Relaxed structures: In0.6875Ga0.3125As0.8125P0.1875/In0.3125Al0.6875As on InP(001)

Each layer is strained to the substrate's lattice, and an alloy is one quasirandom cell.

A superlattice of the two layers (Al15As44Ga6In27P4), relaxed in r2SCAN:
96
Lattice="8.3226 0 0 0 8.3226 0 0 0 34.9164" pbc="T T T"
Ga 0.026 4.169 0.707
In 4.19 8.303 0.739
In 8.303 8.305 0.668
In 4.137 4.173 0.78
P 6.267 0.001 2.184
As 1.95 4.16 2.226
As 6.371 4.15 2.164
As 2.063 8.322 2.216
In 6.296 2.029 3.712
In 6.293 6.283 3.69
In 2.02 2.058 3.791
In 2.03 6.26 3.76
As 4.181 2.066 5.243
As 4.173 6.246 5.204
As 8.31 6.354 5.347
As 8.292 1.952 5.408
In 0.007 4.182 6.783
In 4.146 4.175 6.759
In 4.184 8.297 6.81
Ga 8.283 8.277 6.852
P 6.335 8.213 8.214
As 6.231 4.269 8.285
As 1.979 8.314 8.286
As 2.083 4.168 8.359
In 6.282 2.027 9.61
Ga 6.235 6.299 9.638
Ga 2.036 2.065 9.663
Ga 2.093 6.261 9.688
P 4.179 6.296 10.901
As 4.077 2.037 10.989
As 8.31 6.194 11.044
As 0.077 2.145 11.134
In 4.162 4.23 12.39
Ga 0.004 4.193 12.482
In 4.187 8.262 12.516
In 8.301 8.304 12.614
As 2.011 4.19 13.887
As 6.316 4.172 13.889
As 2.122 8.313 14.083
P 6.205 8.317 14.054
In 2.102 2.15 15.525
In 6.218 2.091 15.49
In 2.09 6.188 15.545
In 6.231 6.235 15.506
As 8.315 2.088 17.038
As 8.321 6.241 17.047
As 4.169 2.209 17.127
As 4.161 6.118 17.112
In 4.135 8.315 18.54
In 0.032 0.001 18.584
In 0.014 4.168 18.597
Al 4.15 4.175 18.595
As 6.144 4.252 20.014
As 2.18 4.157 20.1
As 6.234 8.239 20.072
As 2.095 0.008 20.181
Al 6.227 6.233 21.446
Al 2.1 2.098 21.496
In 6.224 2.098 21.492
Al 2.099 6.228 21.477
As 4.182 6.242 22.828
As 8.306 6.231 22.802
As 0.097 2.088 22.929
As 4.063 2.082 22.96
Al 4.166 4.196 24.218
Al 8.318 4.193 24.213
Al 4.165 8.289 24.218
Al 8.318 8.288 24.214
As 2.082 4.273 25.513
As 2.09 8.213 25.53
As 6.229 0 25.594
As 6.239 4.161 25.577
Al 6.223 6.231 26.949
In 2.104 2.09 26.958
Al 6.222 2.092 26.96
Al 2.097 6.233 26.955
As 0.007 6.244 28.228
As 4.15 6.157 28.328
As 8.223 2.074 28.351
As 4.264 2.164 28.449
In 0.01 4.2 29.84
Al 4.16 4.199 29.828
In 0.003 8.279 29.852
In 4.161 8.283 29.883
As 2.186 4.167 31.322
As 6.142 4.29 31.255
As 6.261 8.205 31.416
As 2.063 8.32 31.458
Al 2.087 2.119 32.733
In 6.24 2.137 32.729
Al 2.089 6.205 32.743
Al 6.239 6.19 32.774
As 4.064 2.089 34.149
As 0.008 6.117 34.106
As 4.159 6.224 34.083
As 0.098 2.195 34.171
